Relaxed structures: amorphous Ge47Se38Te15

A learned potential made each cell by melting and quenching, and DFT then relaxed it at 0 K.

A cell of the glass, with its volume free (Ge47Se38Te15), relaxed in r2SCAN+rVV10:
100
Lattice="14.1362 0 0 0 14.1362 0 0 0 14.1362" pbc="T T T"
Te 6.025 10.103 0.057
Se 10.363 8.031 0.664
Ge 1.909 3.461 0.902
Se 2.849 7.128 0.899
Ge 12.69 7.535 0.87
Ge 13.111 5.164 1.158
Se 0.311 1.342 1.288
Ge 11.408 3.377 1.281
Ge 3.803 9.207 1.323
Se 2.31 11.081 1.387
Te 9.612 13.477 1.499
Se 9.225 4.167 1.613
Se 4.592 1.68 1.73
Ge 11.329 10.222 2.169
Ge 5.234 13.575 2.177
Se 13.595 8.943 2.542
Se 5.991 4.905 2.737
Se 0.785 4.892 2.755
Ge 12.63 1.991 2.917
Se 13.195 12.334 2.903
Ge 9.532 7.126 2.975
Ge 7.539 13.761 3.075
Ge 11.458 13.961 3.282
Ge 5.663 2.746 3.599
Se 4.454 9.158 3.639
Ge 2.989 11.031 3.67
Te 11.681 5.813 3.915
Ge 2.006 1.558 3.954
Se 7.718 1.707 4.247
Se 3.988 13.113 4.174
Se 10.265 9.313 4.275
Ge 0.093 3.158 4.453
Ge 7.097 6.447 4.477
Se 7.513 11.868 4.535
Ge 3.622 5.414 4.669
Ge 12.512 8.244 4.85
Ge 14.072 12.398 5.113
Se 1.367 10.502 5.328
Te 3.889 2.747 5.584
Ge 10.804 13.776 5.66
Se 0.901 0.281 5.831
Se 8.549 4.995 5.842
Te 10.827 2.245 6.038
Te 1.247 6.219 6.122
Se 5.26 6.353 6.303
Ge 8.571 12.913 6.347
Ge 13.125 4.353 6.423
Se 12.241 12.064 6.613
Se 5.094 11.263 6.931
Ge 6.739 4.577 7.478
Te 11.238 7.486 7.773
Te 7.293 0.488 7.882
Ge 13.081 0.709 7.871
Se 8.883 11.129 7.925
Se 0.273 2.854 8.062
Ge 9.319 2.654 8.307
Ge 6.608 9.929 8.38
Ge 2.254 6.085 8.47
Se 0.438 9.813 8.72
Se 3.885 7.841 8.803
Ge 3.953 11.642 8.947
Se 3.482 4.123 8.98
Te 2.83 13.987 8.995
Ge 10.15 5.371 9.104
Se 7.741 6.344 9.226
Ge 13.147 7.972 9.492
Ge 2.626 9.629 9.703
Te 11.073 1.265 9.843
Ge 8.152 12.819 9.769
Ge 0.256 13.62 9.81
Se 0.465 6.119 10.038
Ge 13.024 3.299 10.132
Se 11.539 11.485 10.059
Se 5.928 11.523 10.408
Ge 9.878 9.686 10.862
Ge 6.574 5.281 11.11
Ge 4.852 0.534 11.151
Ge 4.056 4.962 11.217
Ge 13.822 11.437 11.18
Te 0.678 1.555 11.458
Te 11.245 5.722 11.641
Ge 11.872 8.27 11.581
Se 8.085 3.532 11.784
Ge 5.465 8.873 11.784
Ge 10.319 12.814 11.922
Se 2.961 9.484 12.082
Se 4.204 2.741 12.385
Ge 1.963 6.926 12.636
Se 3.383 13.3 12.672
Se 9.169 10.831 12.893
Te 7.172 0.064 13.11
Se 13.771 8.554 13.104
Se 11.22 2.274 13.3
Ge 13.181 0.97 13.399
Se 0.475 4.63 13.395
Te 6.325 6.661 13.406
Ge 9 5.478 13.501
Te 12.695 12.584 13.515
Ge 6.42 2.757 13.734
Ge 5.219 12.695 13.996

A cell of the glass, with its volume free (Ge47Se38Te15), relaxed in r2SCAN+rVV10:
100
Lattice="14.2268 0 0 0 14.2268 0 0 0 14.2268" pbc="T T T"
Ge 11.974 12.474 0.289
Ge 12.504 1.851 0.448
Se 11.901 6.687 0.704
Ge 10.61 8.694 0.702
Ge 4.022 13.213 0.686
Se 12.31 10.231 1.553
Se 3.343 8.26 1.662
Ge 5.709 0.381 1.839
Se 9.482 13.066 1.761
Se 10.595 2.678 1.886
Se 4.315 3.74 1.982
Se 2.541 12.153 2.244
Te 13.213 14.114 2.155
Ge 6.555 4.643 2.269
Te 0.601 4.846 2.393
Ge 13.611 7.247 2.375
Se 9.048 8.793 2.46
Ge 1.212 9.168 2.695
Ge 7.413 13.183 2.901
Se 6.386 10.912 3.076
Ge 10.729 0.378 3.322
Ge 3.48 5.805 3.384
Ge 5.148 2.032 3.641
Se 6.155 6.6 3.597
Te 7.76 2.837 3.653
Ge 10.936 9.877 3.742
Ge 10.093 6.117 3.903
Ge 4.095 11.397 3.864
Se 1.431 1.738 4.353
Se 12.129 7.608 4.356
Ge 1.011 3.998 4.892
Se 2.072 8.042 4.856
Te 11.621 3.909 4.98
Se 7.889 14.096 5.087
Se 4.356 13.308 5.338
Ge 7.329 10.249 5.411
Te 14.131 11.033 5.44
Ge 3.548 2.089 5.729
Ge 3.364 9.956 5.742
Se 3.242 4.612 5.761
Ge 6.639 6.174 6.071
Se 9.035 6.997 6.058
Ge 6.449 12.505 6.204
Te 10.402 12.525 6.215
Ge 13.6 5.169 6.384
Se 5.472 8.961 6.382
Ge 0.122 8.475 6.641
Ge 9.995 2.963 6.874
Ge 7.662 3.974 6.91
Te 13.358 0.803 7.033
Se 6.133 2.117 7.147
Ge 10.771 0.646 7.422
Ge 12.501 11.386 7.42
Ge 2.143 11.576 7.376
Ge 13.548 3.26 8.011
Se 11.573 9.252 8.054
Te 2.797 1.181 8.482
Ge 9.764 6.329 8.528
Te 1.618 9.33 8.729
Ge 6.267 12.677 8.699
Te 11.158 3.754 9.114
Se 7.818 4.983 9.14
Se 7.862 10.869 9.274
Se 4.222 11.655 9.306
Ge 10.138 12.125 9.261
Ge 5.18 2.361 9.384
Se 13.373 12.563 9.383
Se 13.749 6.694 9.53
Se 9.779 0.314 9.558
Ge 1.089 2.707 9.716
Ge 12.61 8.704 10.173
Se 6.418 0.216 10.319
Te 5.71 8.123 10.355
Te 2.532 4.628 10.752
Ge 4.038 13.564 10.915
Ge 12.96 11.036 11.216
Se 10.888 7.489 11.369
Ge 7.391 9.724 11.46
Te 14.073 1.19 11.552
Ge 0.422 5.876 11.579
Te 10.472 11.598 12.018
Ge 1.659 13.483 12.076
Se 12.956 4.468 12.377
Se 2.951 10.336 12.43
Ge 9.632 9.123 12.537
Ge 5.128 7.079 12.662
Se 5.242 4.703 12.809
Se 10.961 1.044 12.946
Ge 4.646 11.976 12.854
Se 9.197 4.469 13.18
Se 14.107 11.744 13.225
Se 0.804 7.524 13.252
Se 6.801 11.063 13.338
Ge 3.088 8.243 13.54
Ge 0.334 3.016 13.616
Te 6.778 1.506 13.94
Se 2.52 0.585 13.963
Ge 9.282 2.253 14.134
Ge 7.154 5.171 14.148
Se 6.97 7.575 14.131

A cell of the glass, with its volume free (Ge47Se38Te15), relaxed in r2SCAN+rVV10:
100
Lattice="14.0582 0 0 0 14.0582 0 0 0 14.0582" pbc="T T T"
Te 11.246 8.543 0.226
Te 4.463 0.084 0.275
Ge 3.535 5.802 0.327
Ge 4.779 9.181 0.294
Se 7.121 10.188 0.441
Se 12.747 12.559 0.456
Ge 10.289 1.379 0.569
Se 1.03 9.631 0.587
Se 7.052 3.558 0.888
Se 3.548 3.609 1.199
Ge 0.262 1.602 1.271
Ge 0.404 6.264 1.298
Ge 8.246 7.68 1.275
Ge 2.097 13.944 1.485
Ge 1.17 3.862 1.733
Ge 5.984 12.336 1.721
Ge 9.217 3.231 1.918
Ge 1.622 11.512 1.94
Se 9.428 13.55 1.866
Te 10.404 5.524 2.062
Se 2.749 7.08 2.164
Ge 5.086 1.542 2.57
Ge 11.171 9.759 2.587
Te 4.035 10.751 2.766
Ge 11.913 12.42 2.974
Te 6.425 6.446 3.054
Ge 7.417 0.27 3.199
Se 8.932 8.913 3.348
Te 13.023 1.223 3.53
Se 3.015 0.438 3.67
Se 0.239 11.602 3.949
Se 12.444 8.194 3.988
Ge 8.928 6.434 4.238
Te 8.33 2.59 4.258
Te 0.835 4.491 4.258
Ge 3.466 5.375 4.283
Ge 5.97 8.743 4.545
Ge 0.518 9.336 5.139
Ge 1.095 1.727 5.199
Te 7.23 12.619 5.187
Se 3.608 7.833 5.318
Se 5.221 2.024 5.782
Ge 11.078 9.183 5.908
Te 10.823 12.64 5.909
Ge 10.811 1.336 5.981
Ge 4.848 13.653 6.172
Te 2.674 11.103 6.399
Se 7.478 8.369 6.584
Ge 1.175 13.34 6.647
Se 10.371 4.592 6.727
Ge 11.314 6.853 7.005
Se 6.672 4.658 7.093
Se 2.943 4.809 7.091
Se 13.684 6.421 7.108
Se 13.195 9.807 7.282
Te 13.178 1.718 7.42
Ge 12.973 12.258 7.387
Ge 3.786 6.993 7.541
Ge 6.219 6.882 7.837
Ge 4.709 3.151 7.882
Ge 9.25 1.467 8.211
Ge 11.812 3.634 8.435
Ge 6.113 13.329 8.488
Se 2.241 0.399 8.607
Ge 3.371 10.711 8.847
Se 5.831 10.769 8.845
Ge 8.094 3.678 8.937
Ge 13.348 5.37 9.19
Se 9.879 9.596 9.273
Ge 10.709 7.329 9.373
Se 8.329 13.591 9.38
Te 2.633 8.269 9.514
Se 12.013 12.969 9.529
Se 1.269 4.352 9.901
Se 10.582 2.473 10.103
Ge 8.868 5.767 10.156
Se 6.791 7.178 10.17
Ge 2.819 12.805 10.186
Ge 11.212 11.049 10.681
Se 12.559 6.9 10.816
Se 5.069 13.574 10.8
Te 6.127 3.179 10.867
Ge 4.825 5.718 10.986
Ge 13.965 0.929 11.234
Ge 5.976 11.259 11.341
Se 13.218 9.994 11.397
Ge 0.695 4.122 12.208
Ge 8.145 10.021 12.151
Te 1.263 12.842 12.227
Se 3.999 10.38 12.313
Se 9.759 11.858 12.372
Se 9.207 5.39 12.47
Se 1.792 2.087 12.566
Se 8.908 1.219 12.659
Ge 7.921 3.376 12.755
Se 12.544 3.985 13.041
Se 1.563 6.298 12.99
Se 5.52 6.45 13.266
Ge 12.652 1.497 13.482
Ge 12.989 10.363 13.732

A cell of the glass, with its volume free (Ge47Se38Te15), relaxed in r2SCAN+rVV10:
100
Lattice="14.1213 0 0 0 14.1213 0 0 0 14.1213" pbc="T T T"
Se 9.282 3.901 0.239
Ge 3.803 11.496 0.527
Te 12.684 6.559 0.619
Ge 13.47 11.095 0.649
Ge 10.987 8.676 0.703
Se 13.223 3.093 0.768
Te 4.565 6.094 0.786
Se 1.268 0.024 0.873
Ge 11.118 0.309 0.885
Ge 1.477 6.385 0.932
Ge 9.257 6.15 1.523
Ge 13.201 13.365 1.613
Ge 9.926 2.312 1.819
Se 9.976 12.392 1.758
Se 4.607 0.943 1.909
Se 7.648 9.995 2.259
Ge 7.486 12.707 2.26
Ge 2.319 1.505 2.607
Ge 1.86 4.045 2.697
Se 1.831 8.175 2.684
Te 12.697 9.625 2.669
Se 7.962 1.337 2.848
Ge 4.129 7.591 2.903
Se 3.96 11.361 3.074
Se 7.383 5.807 3.169
Ge 5.599 9.568 3.482
Se 4.121 3.802 3.936
Ge 5.046 13.538 3.936
Te 10.88 3.495 4.008
Se 13.289 13.369 3.954
Te 11.785 7.027 4.511
Se 0.375 4.199 4.607
Ge 11.893 11.455 4.597
Ge 3.856 6.043 4.805
Ge 9.03 1.78 4.943
Ge 8.728 5.04 4.925
Te 2.511 0.338 5.01
Se 8.834 9.147 5.495
Ge 9.262 12.094 5.706
Se 14.045 10.45 5.808
Se 7.429 3.26 5.924
Ge 1.777 6.93 5.9
Ge 6.532 9.62 5.862
Ge 13.615 8.005 6.073
Ge 3.848 2.476 6.163
Se 10.137 0.333 6.372
Te 3.081 9.173 6.37
Se 5.493 5.904 6.514
Ge 10.211 6.349 6.543
Ge 1.599 3.567 6.595
Te 6.544 12.1 6.893
Ge 5.249 8.131 7.409
Se 11.488 4.584 7.691
Te 13.935 2.027 7.754
Ge 8.766 8.074 7.769
Se 1.731 5.622 7.899
Ge 10.378 11.615 8.024
Ge 0.304 11.286 8.167
Ge 9.078 2.922 8.32
Se 2.333 12.455 8.329
Ge 12.813 8.038 8.43
Te 12.53 12.988 8.62
Se 7.047 1.354 8.79
Se 10.723 9.32 8.924
Te 7.664 5.261 9.026
Ge 5.785 3.367 9.534
Ge 7.008 11.732 9.55
Ge 12.15 5.949 9.554
Se 3.185 3.068 9.68
Ge 4.878 8.874 9.798
Te 0.415 9.291 9.838
Se 9.204 12.652 9.905
Ge 0.796 2.697 10.045
Ge 3.306 11.254 10.348
Te 7.428 9.369 10.493
Se 5.209 12.914 10.589
Se 9.967 2.657 10.787
Te 0.013 5.108 11.036
Se 4.472 6.807 11.058
Ge 7.975 1.082 11.16
Se 10.559 6.502 11.215
Se 13.956 1.066 11.523
Ge 8.717 4.725 11.455
Ge 3.75 1.564 11.678
Se 1.478 12.087 11.96
Te 6.102 2.944 12.225
Se 10.933 14.092 12.719
Ge 11.961 4.572 12.977
Ge 4.025 7.924 13.085
Se 1.642 8.32 13.074
Se 11.889 10.363 13.117
Ge 9.681 11.97 13.225
Se 2.676 3.125 13.399
Se 5.209 9.971 13.396
Ge 0.633 2.014 13.531
Se 7.87 7.003 13.751
Ge 1.611 10.656 13.833
Ge 4.678 13.794 13.797
Se 7.083 13.332 14.038
Ge 8.457 9.289 14.085

A cell of the glass, with its volume free (Ge47Se38Te15), relaxed in r2SCAN+rVV10:
100
Lattice="14.1055 0 0 0 14.1055 0 0 0 14.1055" pbc="T T T"
Se 11.275 7.188 0.02
Se 7.795 12.979 0.39
Ge 0.262 3.083 0.587
Ge 5.925 9.235 0.563
Ge 10.189 13.359 0.608
Ge 4.578 6.995 0.848
Se 11.051 11.163 0.768
Se 4.094 0.932 0.952
Se 12.15 3.828 1.239
Ge 13.019 6.226 1.348
Ge 13.737 13.84 1.556
Ge 8.856 2.398 1.701
Te 2.444 8.324 1.984
Ge 5.155 2.792 2.064
Ge 3.145 4.47 2.288
Te 7.924 9.609 2.321
Se 9.278 4.603 2.604
Se 1.607 12.757 2.586
Te 10.665 0.728 2.7
Ge 2.699 0.672 2.831
Se 1.264 2.724 2.812
Ge 7.696 12.252 2.904
Se 5.702 6.581 3.098
Se 7.048 1.803 3.265
Te 5.061 11.697 3.485
Ge 13.832 6.833 3.821
Ge 3.601 7.216 4.016
Ge 9.8 7.24 4.029
Se 13.128 9.332 4.019
Ge 11.129 3.62 4.247
Ge 7.495 4.121 4.593
Se 2.714 5.088 4.669
Ge 6.292 9.429 4.801
Te 9.976 11.508 4.95
Te 4.008 1.333 4.973
Se 11.73 5.961 5.057
Ge 11.017 9.105 5.184
Se 2.189 10.73 5.209
Ge 0.226 1.111 5.495
Ge 4.836 13.012 5.748
Se 9.301 3.059 6.044
Ge 3.077 8.629 5.982
Te 8.046 7.147 6.138
Ge 10.195 14.049 6.186
Ge 7.692 11.039 6.301
Se 12.751 13.395 6.296
Se 13.318 3.213 6.4
Ge 0.049 10.003 6.367
Se 7.045 13.346 6.682
Se 1.022 7.673 6.813
Se 5.643 3.558 6.895
Ge 4.215 5.569 7.062
Ge 3.342 11.738 7.434
Se 11.548 8.935 7.537
Te 1.786 0.273 7.62
Te 4.903 9.365 7.639
Ge 9.422 4.868 7.785
Ge 9.281 8.424 8.149
Se 2.182 4.708 8.15
Ge 12.537 2.381 8.475
Se 8.205 10.468 8.62
Se 9.977 13.758 8.63
Ge 12.346 14.021 8.612
Ge 7.079 4.315 8.696
Ge 11.679 6.141 8.707
Ge 2.392 2.49 8.885
Se 5.856 6.277 9.419
Ge 1.971 7.912 9.381
Se 10.891 3.657 9.643
Se 1.384 10.39 9.693
Ge 4.79 12.173 9.893
Se 9.715 7.076 10.031
Te 6.825 2.17 10.179
Ge 0.23 13.716 10.196
Ge 4.239 2.21 10.508
Te 0.278 2.42 10.488
Te 13.705 7.179 10.659
Se 11.777 11.007 10.695
Se 6.964 12.872 10.884
Ge 13.719 9.754 11.187
Se 3.511 14.03 11.316
Ge 4.779 10.005 11.557
Ge 5.202 5.882 11.737
Se 3.464 4.079 11.847
Se 3.585 7.85 11.937
Ge 12.575 13.019 11.907
Te 7.255 9.195 12.31
Ge 8.69 11.632 12.355
Se 8.935 4.591 12.52
Se 10.629 0.212 12.561
Ge 5.546 13.617 12.918
Ge 11.474 5.036 12.963
Ge 8.243 2.261 13.273
Se 0.348 10.016 13.468
Se 0.5 1.005 13.652
Te 0.968 5.412 13.835
Ge 7.016 5.75 13.77
Te 4.239 11.253 13.892
Se 6.093 3.436 13.984
Ge 13.2 11.969 14.045

A cell of the glass, with its volume free (Ge47Se38Te15), relaxed in r2SCAN+rVV10:
100
Lattice="14.1497 0 0 0 14.1497 0 0 0 14.1497" pbc="T T T"
Ge 3.184 10.766 0.03
Ge 10.87 11.949 0.272
Se 12.062 9.673 0.47
Te 2.287 0.663 0.602
Se 8.372 9.586 0.651
Te 12.003 2.368 1.117
Se 2.984 4.323 1.165
Ge 5.424 4.945 1.279
Ge 8.197 0.656 1.453
Ge 2.855 12.507 1.746
Se 7.43 12.628 2.028
Te 3.837 9.148 2.082
Ge 13.891 13.819 2.137
Te 6.208 2.243 2.313
Se 0.652 11.49 2.346
Se 13.355 6.179 2.415
Ge 6.358 8.091 2.399
Ge 3.156 2.243 2.533
Ge 10.419 0.91 2.686
Se 11.386 12.819 2.695
Ge 11.904 4.347 2.797
Se 9.621 5.077 3.115
Ge 2.474 5.999 3.243
Ge 0.8 2.656 3.731
Ge 9.15 7.775 3.834
Se 4.064 12.814 3.77
Te 5.192 5.962 3.901
Se 11.364 8.995 4.179
Ge 4.131 10.505 4.456
Se 0.721 0.348 4.603
Ge 12.985 7.179 4.638
Te 6.961 9.745 4.562
Se 12.664 3.301 4.818
Te 1.104 8.57 4.848
Ge 6.513 1.818 4.963
Ge 10.372 1.313 5.193
Ge 9.429 3.712 5.192
Se 1.838 4.395 5.206
Te 8.081 13.979 5.379
Ge 12.611 13.941 5.741
Se 4.375 1.625 5.87
Se 7.216 3.808 6.038
Ge 10.384 10.78 6.15
Ge 4.208 4.124 6.224
Ge 9.025 7.191 6.325
Ge 5.374 8.235 6.337
Ge 13.006 5.334 6.464
Se 10.408 5.162 6.897
Se 12.613 11.527 7.04
Ge 1.698 8.367 7.402
Se 1.911 12.181 7.453
Se 7.085 6.842 7.56
Se 10.464 8.729 7.68
Se 12.974 1.014 7.852
Se 3.214 6.56 7.999
Se 5.272 10.072 8.034
Se 2.16 1.861 8.269
Se 13.65 7.868 8.262
Se 8.636 11.853 8.335
Ge 2.95 10.252 8.509
Ge 4.13 3.172 8.853
Ge 12.171 13.169 8.879
Ge 2.753 13.81 8.944
Se 5.086 13.372 9.045
Te 8.228 1.635 9.216
Ge 9.252 9.851 9.509
Se 13.605 4.136 9.578
Ge 5.632 1.373 9.896
Ge 9.755 13.389 9.93
Ge 0.076 6.392 10.031
Se 10.218 5.711 10.289
Ge 2.507 6.314 10.27
Se 6.505 4.91 10.448
Te 7.35 8.651 10.823
Ge 13.856 12.624 10.784
Se 0.234 10.264 10.915
Se 11.077 10.528 10.922
Ge 2.685 10.537 10.99
Se 3.098 4.113 11.114
Ge 11.87 4.216 11.157
Se 1.82 13.726 11.154
Se 11.325 1.942 11.524
Ge 8.998 2.377 11.64
Ge 8.501 4.815 11.655
Ge 2.963 8.163 11.81
Ge 13.225 7.146 12.177
Se 8.576 12.778 12.359
Te 5.388 1.287 12.548
Ge 5.174 4.655 12.537
Ge 11.303 8.735 12.532
Te 5.101 11.469 12.57
Ge 8.867 8.18 12.887
Ge 7.866 0.781 13.124
Te 5.1 7.444 13.089
Se 12.567 5.106 13.226
Te 13.066 13.34 13.261
Te 1.109 7.751 13.703
Se 8.463 5.953 13.763
Ge 0.285 10.735 13.878
Ge 7.221 11.585 14.036
